Relaxed crystal structures

CsLaTa2O7 (Pmc21), relaxed in HSE06:
{"group": "Pmc2_1", "cell": {"a": 11.458, "b": 5.516, "c": 5.497}, "sites": [["Cs", "2b", 0.5, 0.2529, 0], ["La", "2a", 0, 0.2628, 0.9931], ["Ta", "4c", 0.1972, 0.2471, 0.5032], ["O", "2a", 0, 0.303, 0.5108], ["O", "4c", 0.3511, 0.2138, 0.5014], ["O", "4c", 0.1469, 0.0095, 0.2458], ["O", "4c", 0.1765, 0.5139, 0.2695]]}

CsBaTa2O6F (P4/mmm), relaxed in HSE06:
{"group": "P4/mmm", "cell": {"a": 3.874, "c": 11.992}, "sites": [["Cs", "1d", 0.5, 0.5, 0.5], ["Ba", "1c", 0.5, 0.5, 0], ["Ta", "2g", 0, 0, 0.2126], ["F", "1a", 0, 0, 0], ["O", "2g", 0, 0, 0.3596], ["O", "4i", 0, 0.5, 0.1728]]}

Cd4Ta3SbO14 (R-3m), relaxed in HSE06:
{"group": "R-3m", "cell": {"a": 7.348, "c": 17.887}, "sites": [["Sb", "3a", 0, 0, 0], ["Ta", "9d", 0.5, 0, 0.5], ["Cd", "3b", 0, 0, 0.5], ["Cd", "9e", 0.5, 0, 0], ["O", "6c", 0, 0, 0.3759], ["O", "18h", 0.1274, 0.8726, 0.1892], ["O", "18h", 0.871, 0.129, 0.0598]]}

CsLaNb2O7 (Pmc21), relaxed in HSE06:
{"group": "Pmc2_1", "cell": {"a": 11.389, "b": 5.499, "c": 5.494}, "sites": [["Cs", "2b", 0.5, 0.256, 0], ["La", "2a", 0, 0.2588, 0.987], ["Nb", "4c", 0.1997, 0.2482, 0.5053], ["O", "2a", 0, 0.3092, 0.5221], ["O", "4c", 0.3525, 0.2095, 0.5035], ["O", "4c", 0.1478, 0.0176, 0.2447], ["O", "4c", 0.1825, 0.5271, 0.2898]]}

Cs2La2Ta3NbO14 (Cmm2), relaxed in HSE06:
{"group": "Cmm2", "cell": {"a": 7.783, "b": 7.805, "c": 22.837}, "sites": [["Cs", "4e", 0, 0.2469, 0], ["Cs", "4e", 0, 0.2476, 0.501], ["La", "4e", 0, 0.2378, 0.2489], ["La", "4e", 0, 0.2379, 0.7498], ["Ta", "4d", 0.2522, 0, 0.15], ["Ta", "4d", 0.2523, 0, 0.3477], ["Ta", "4d", 0.2522, 0, 0.6509], ["Nb", "4d", 0.2524, 0, 0.8484], ["O", "4d", 0.2065, 0, 0.2483], ["O", "4d", 0.205, 0, 0.7491], ["O", "4d", 0.277, 0, 0.0727], ["O", "4d", 0.277, 0, 0.4247], ["O", "4d", 0.2779, 0, 0.5736], ["O", "4d", 0.2779, 0, 0.9246], ["O", "2a", 0, 0, 0.155], ["O", "2a", 0, 0, 0.3416], ["O", "2a", 0, 0, 0.6554], ["O", "2a", 0, 0, 0.8434], ["O", "2b", 0, 0.5, 0.1778], ["O", "2b", 0, 0.5, 0.3195], ["O", "2b", 0, 0.5, 0.679], ["O", "2b", 0, 0.5, 0.8202], ["O", "4c", 0.25, 0.25, 0.1687], ["O", "4c", 0.25, 0.25, 0.3284], ["O", "4c", 0.25, 0.25, 0.6696], ["O", "4c", 0.25, 0.25, 0.8294]]}

BaSrTa2O7 (Immm), relaxed in HSE06:
{"group": "Immm", "cell": {"a": 3.984, "b": 7.824, "c": 20.345}, "sites": [["Ba", "4j", 0.5, 0, 0.2378], ["Sr", "2b", 0.5, 0, 0], ["Sr", "2c", 0.5, 0.5, 0], ["Ta", "8l", 0, 0.2481, 0.1025], ["O", "4g", 0, 0.2867, 0], ["O", "8l", 0, 0.2041, 0.1921], ["O", "4i", 0, 0, 0.0793], ["O", "4j", 0, 0.5, 0.1117], ["O", "8l", 0.5, 0.2466, 0.092]]}

Ba2Ta2O7 (Immm), relaxed in r2SCAN:
{"group": "Immm", "cell": {"a": 4.019, "b": 7.94, "c": 20.562}, "sites": [["Ba", "4j", 0.5, 0, 0.2305], ["Ba", "2b", 0.5, 0, 0], ["Ba", "2c", 0.5, 0.5, 0], ["Ta", "8l", 0, 0.2491, 0.1053], ["O", "4g", 0, 0.2612, 0], ["O", "8l", 0, 0.2178, 0.1946], ["O", "4i", 0, 0, 0.0911], ["O", "4j", 0, 0.5, 0.1051], ["O", "8l", 0.5, 0.2471, 0.0974]]}

Ba2Sr2Ta3NbO14 (Cm), relaxed in r2SCAN:
{"group": "Im", "cell": {"a": 7.842, "b": 3.997, "c": 20.26, "beta": 90.07}, "sites": [["Ba", "2a", 0.5, 0, 0.7378], ["Ba", "2a", 0.5032, 0, 0.2621], ["Sr", "2a", 0.5038, 0, 0.4995], ["Sr", "2a", 0.0016, 0, 0.4998], ["Nb", "2a", 0.2512, 0, 0.103], ["Ta", "2a", 0.7553, 0, 0.1022], ["Ta", "2a", 0.2503, 0, 0.8967], ["Ta", "2a", 0.754, 0, 0.8965], ["O", "2a", 0.2892, 0, -0.0012], ["O", "2a", 0.7137, 0, -0.0005], ["O", "2a", 0.2048, 0, 0.1921], ["O", "2a", 0.7994, 0, 0.1925], ["O", "2a", 0.2047, 0, 0.8063], ["O", "2a", 0.7978, 0, 0.8063], ["O", "2a", 0.0018, 0, 0.0787], ["O", "2a", 0.0016, 0, 0.9199], ["O", "2a", 0.5024, 0, 0.1122], ["O", "2a", 0.5017, 0, 0.8865], ["O", "2a", 0.7485, 0, 0.5917], ["O", "2a", 0.2557, 0, 0.592], ["O", "2a", 0.7479, 0, 0.4065], ["O", "2a", 0.2553, 0, 0.407]]}

RaSrTa2O7 (Immm), relaxed in HSE06:
{"group": "Immm", "cell": {"a": 3.991, "b": 7.862, "c": 20.733}, "sites": [["Ra", "4j", 0.5, 0, 0.2361], ["Sr", "2b", 0.5, 0, 0], ["Sr", "2c", 0.5, 0.5, 0], ["Ta", "8l", 0, 0.2488, 0.1003], ["O", "4g", 0, 0.2835, 0], ["O", "8l", 0, 0.2095, 0.1887], ["O", "4i", 0, 0, 0.0792], ["O", "4j", 0, 0.5, 0.1069], ["O", "8l", 0.5, 0.2464, 0.0903]]}

Ra2Sr2Ta3NbO14 (Pmm2), relaxed in HSE06:
{"group": "Pmm2", "cell": {"a": 3.992, "b": 7.862, "c": 20.695}, "sites": [["Ra", "1c", 0.5, 0, 0.2361], ["Ra", "1c", 0.5, 0, 0.765], ["Ra", "1b", 0, 0.5, 0.7371], ["Ra", "1b", 0, 0.5, 0.2641], ["Sr", "1c", 0.5, 0, 0.0011], ["Sr", "1d", 0.5, 0.5, 0.0014], ["Sr", "1b", 0, 0.5, 0.4998], ["Sr", "1a", 0, 0, 0.5001], ["Nb", "2g", 0, 0.2488, 0.1012], ["Ta", "2g", 0, 0.2489, 0.9004], ["Ta", "2h", 0.5, 0.2513, 0.6004], ["Ta", "2h", 0.5, 0.2511, 0.3994], ["O", "2g", 0, 0.284, 0.0005], ["O", "2g", 0, 0.2089, 0.1888], ["O", "2g", 0, 0.2095, 0.8117], ["O", "1a", 0, 0, 0.08], ["O", "1a", 0, 0, 0.9216], ["O", "1b", 0, 0.5, 0.108], ["O", "1b", 0, 0.5, 0.8932], ["O", "2h", 0.5, 0.2463, 0.0912], ["O", "2h", 0.5, 0.2463, 0.9103], ["O", "2h", 0.5, 0.2167, 0.4995], ["O", "2h", 0.5, 0.2904, 0.6888], ["O", "2h", 0.5, 0.2903, 0.3106], ["O", "1d", 0.5, 0.5, 0.5789], ["O", "1d", 0.5, 0.5, 0.4203], ["O", "1c", 0.5, 0, 0.6063], ["O", "1c", 0.5, 0, 0.3925], ["O", "2g", 0, 0.2535, 0.59], ["O", "2g", 0, 0.2537, 0.4092]]}
